Relaxed structures from a DFT study of the Lomer edge dislocation in GaAs (F-43m)

They can include metastable forms and reference structures, such as a clean host or a free molecule. Learned potentials proposed many of the starting structures, and made any amorphous part.

A clean dipole's atoms and cell (140 As and 140 Ga atoms), relaxed in r2SCAN with forces of up to 0.27 eV/Å left:
280
Lattice="20.5272 -20.0962 -1.9251 19.4296 20.0962 1.9589 0 0 8.0168" pbc="T T T"
As 15.172 -12.253 0.048
Ga 9.221 -8.06 0.026
Ga 13.221 -8.104 0.034
Ga 17.136 -8.068 0.046
As 11.223 -6.782 0.031
As 15.144 -6.688 0.037
As 19.054 -6.597 0.049
As 7.346 -6.549 0.027
Ga 12.43 -2.643 0.027
Ga 9.945 -2.508 0.029
Ga 16.409 -2.413 0.029
Ga 5.941 -2.18 0.026
Ga 20.307 -2.205 0.033
Ga 24.366 -1.966 0.046
As 14.287 -1.108 0.027
As 8.106 -0.842 0.028
As 18.157 -0.78 0.033
As 3.98 -0.731 0.025
As 22.115 -0.646 0.037
Ga 20.696 -19.394 0.102
As 18.775 -17.945 0.093
Ga 17.105 -13.698 0.071
Ga 21.096 -13.651 0.086
Ga 25.103 -13.631 0.095
As 19.108 -12.254 0.069
As 23.121 -12.18 0.088
As 27.155 -12.182 0.091
Ga 21.103 -7.943 0.065
Ga 29.228 -7.762 0.119
Ga 25.144 -7.737 0.099
As 23.02 -6.408 0.066
As 31.329 -6.382 0.142
As 27.173 -6.229 0.116
Ga 37.824 -2.162 0.061
Ga 33.796 -2.128 0.075
As 35.885 -0.708 0.063
As 31.887 -0.616 0.096
As 26.033 -0.259 0.081
Ga 29.579 -1.617 0.415
Ga 28.66 0.687 1.594
Ga 25.172 1.153 1.874
As 30.457 2.371 1.908
As 27.048 2.593 1.887
Ga 15.212 -10.868 2.046
Ga 11.267 -10.735 2.036
As 13.272 -9.435 2.043
Ga 11.159 -5.441 2.027
Ga 15.038 -5.317 2.034
Ga 7.395 -5.169 2.034
Ga 18.91 -5.184 2.034
As 13.031 -4 1.993
As 9.386 -3.843 2.021
As 16.876 -3.809 2.006
As 5.597 -3.588 2.029
As 20.725 -3.605 2.045
As 24.807 -3.427 2.047
Ga 8.158 0.589 2.045
Ga 17.686 0.607 2.034
Ga 4.153 0.691 2.03
Ga 21.574 0.731 2.027
Ga 32.26 0.822 2.049
As 15.491 1.98 2.045
As 6.24 2.095 2.032
As 2.223 2.151 2.024
As 19.478 2.182 2.028
As 23.175 2.479 1.984
Ga 12.781 6.236 2.035
Ga 8.625 6.417 2.007
Ga 16.901 6.398 2.023
Ga 32.587 6.489 1.997
Ga 20.882 6.554 2.009
Ga 24.817 6.618 1.977
Ga 28.716 6.781 1.97
As 10.735 7.778 2.03
As 14.788 7.757 2.029
As 18.838 7.922 2.011
As 22.818 8.01 1.99
As 30.734 8.035 1.985
As 26.705 8.083 1.98
Ga 12.802 12.207 2.043
Ga 16.846 12.184 2.013
Ga 20.86 12.236 1.995
Ga 24.769 12.202 1.986
As 14.868 13.637 2.019
As 18.881 13.641 1.998
As 22.863 13.679 1.99
Ga 21.317 17.942 1.984
As 19.371 19.381 1.983
Ga 18.936 -16.534 2.101
Ga 22.928 -16.52 2.104
As 17.001 -15.095 2.087
As 20.974 -15.078 2.095
As 24.995 -15.077 2.103
Ga 19.165 -10.84 2.07
Ga 23.174 -10.728 2.094
Ga 27.191 -10.711 2.11
As 17.174 -9.449 2.053
As 21.134 -9.364 2.074
As 29.234 -9.264 2.124
As 25.18 -9.225 2.104
Ga 22.887 -4.958 2.062
Ga 31.376 -4.899 2.135
Ga 27.128 -4.732 2.13
As 33.535 -3.535 2.1
Ga 13.956 0.131 2.12
Ga 36.167 0.703 2.062
As 10.257 2.028 2.098
As 34.295 2.197 2.054
As 29.36 -3.38 2.204
As 11.572 0.088 2.759
Ga 27.968 -0.476 3.677
Ga 30.495 3.767 3.929
Ga 26.954 3.919 3.921
As 28.772 5.429 3.935
As 15.189 -12.244 4.047
Ga 13.222 -8.087 4.041
Ga 9.229 -8.049 4.036
As 11.225 -6.76 4.039
As 15.143 -6.67 4.043
As 7.343 -6.549 4.036
Ga 12.521 -2.773 4.04
Ga 9.975 -2.555 4.038
Ga 16.554 -2.524 4.044
Ga 5.938 -2.192 4.037
As 14.47 -1.293 4.039
As 8.11 -0.877 4.036
As 18.191 -0.786 4.035
As 3.982 -0.735 4.034
As 22.115 -0.649 4.034
As 25.631 -0.079 3.966
Ga 15.114 3.402 4.038
Ga 6.428 3.54 4.033
Ga 10.526 3.548 4.035
Ga 19.171 3.583 4.034
Ga 23.04 3.785 4.025
As 12.814 4.719 4.037
As 8.514 4.996 4.034
As 17.028 4.957 4.032
As 32.528 5.092 3.999
As 21.003 5.164 4.021
As 24.922 5.254 3.981
Ga 14.77 9.243 4.037
Ga 10.723 9.283 4.04
Ga 18.809 9.354 4.01
Ga 22.772 9.409 3.987
Ga 26.676 9.405 3.994
As 16.781 10.733 4.015
As 28.685 10.702 3.993
As 20.794 10.817 3.997
As 24.733 10.831 3.993
Ga 14.975 15.088 4.019
Ga 19.014 15.073 4
Ga 22.991 15.097 3.991
As 17.063 16.517 3.999
As 21.058 16.53 3.991
Ga 20.639 -19.392 4.109
As 18.686 -17.953 4.102
Ga 17.124 -13.687 4.081
Ga 21.105 -13.649 4.095
Ga 25.108 -13.632 4.11
As 19.121 -12.248 4.08
As 23.128 -12.181 4.098
As 27.156 -12.183 4.125
Ga 17.129 -8.061 4.055
Ga 21.087 -7.929 4.072
Ga 25.143 -7.732 4.109
Ga 29.229 -7.749 4.13
As 19.035 -6.573 4.055
As 23.016 -6.405 4.072
As 27.174 -6.22 4.143
Ga 20.314 -2.207 4.051
Ga 37.819 -2.161 4.082
Ga 24.305 -2.07 4.059
Ga 33.774 -2.105 4.108
As 35.88 -0.709 4.07
As 31.837 -0.633 4.052
Ga 34.404 3.592 4.058
As 12.761 10.74 4.053
As 31.305 -6.329 4.172
Ga 29.716 -2.015 4.28
As 11.597 0.103 5.326
As 27.445 2.616 5.946
Ga 11.267 -10.738 6.03
As 13.271 -9.435 6.04
Ga 7.395 -5.17 6.039
As 5.597 -3.59 6.043
Ga 13.99 0.146 5.951
Ga 8.151 0.589 6.026
Ga 17.766 0.611 6.038
Ga 4.132 0.692 6.036
Ga 21.738 0.751 6.043
As 10.254 2.028 5.972
As 15.546 1.982 6.027
As 2.189 2.147 6.031
As 6.228 2.094 6.033
As 19.585 2.183 6.034
As 23.459 2.44 6.026
As 30.024 2.463 5.973
Ga 12.777 6.239 6.035
Ga 16.893 6.399 6.035
Ga 32.609 6.503 5.984
Ga 20.857 6.574 6.007
Ga 24.789 6.638 5.97
Ga 28.725 6.707 5.978
As 10.733 7.779 6.048
As 14.785 7.756 6.039
As 18.821 7.934 6.018
As 22.798 8.026 5.989
As 26.721 8.049 5.986
As 30.723 8.01 5.989
Ga 16.846 12.179 6.019
Ga 20.861 12.233 6.003
Ga 24.764 12.208 5.994
As 14.868 13.636 6.022
As 18.88 13.639 6.004
As 22.86 13.684 5.997
Ga 21.317 17.941 5.997
As 19.37 19.38 5.991
Ga 18.943 -16.534 6.097
Ga 22.939 -16.523 6.108
As 17.004 -15.1 6.081
As 20.984 -15.08 6.099
As 25.016 -15.086 6.11
Ga 15.204 -10.877 6.056
Ga 19.162 -10.838 6.081
Ga 23.168 -10.728 6.099
Ga 27.176 -10.691 6.116
As 17.167 -9.453 6.06
As 21.131 -9.361 6.077
As 29.232 -9.262 6.127
As 25.166 -9.218 6.11
Ga 11.157 -5.443 6.052
Ga 15.035 -5.322 6.053
Ga 18.908 -5.191 6.073
Ga 22.888 -4.961 6.075
Ga 27.145 -4.685 6.149
As 13.029 -4.004 6.083
As 9.386 -3.844 6.054
As 16.873 -3.815 6.08
As 20.721 -3.614 6.056
As 33.544 -3.553 6.105
As 24.803 -3.425 6.087
Ga 31.927 0.748 6.069
Ga 36.019 0.714 6.069
Ga 25.539 1.031 6.136
As 34.054 2.179 6.052
Ga 8.626 6.417 6.062
Ga 12.782 12.234 6.059
Ga 31.34 -4.844 6.209
As 29.34 -3.263 6.367
Ga 26.921 3.971 7.936
Ga 10.689 3.397 8.043
Ga 15.125 3.373 8.04
Ga 6.454 3.526 8.04
Ga 19.171 3.582 8.031
Ga 34.403 3.585 8.041
Ga 23.007 3.813 7.986
Ga 30.547 3.82 7.972
As 12.864 4.709 8.041
As 8.608 4.886 8.042
As 17.028 4.945 8.037
As 32.564 5.133 7.99
As 20.982 5.183 8.006
As 24.892 5.286 7.967
As 28.776 5.433 8.015
Ga 14.774 9.241 8.041
Ga 10.725 9.289 8.049
Ga 18.814 9.355 8.025
Ga 22.776 9.401 8.003
Ga 26.675 9.403 7.983
As 16.784 10.734 8.028
As 28.685 10.699 7.994
As 20.799 10.816 8.009
As 24.733 10.83 7.995
Ga 14.981 15.073 8.025
Ga 19.018 15.067 8.007
Ga 22.992 15.093 8.003
As 17.067 16.505 8.007
As 21.061 16.526 8.001
As 12.767 10.736 8.051
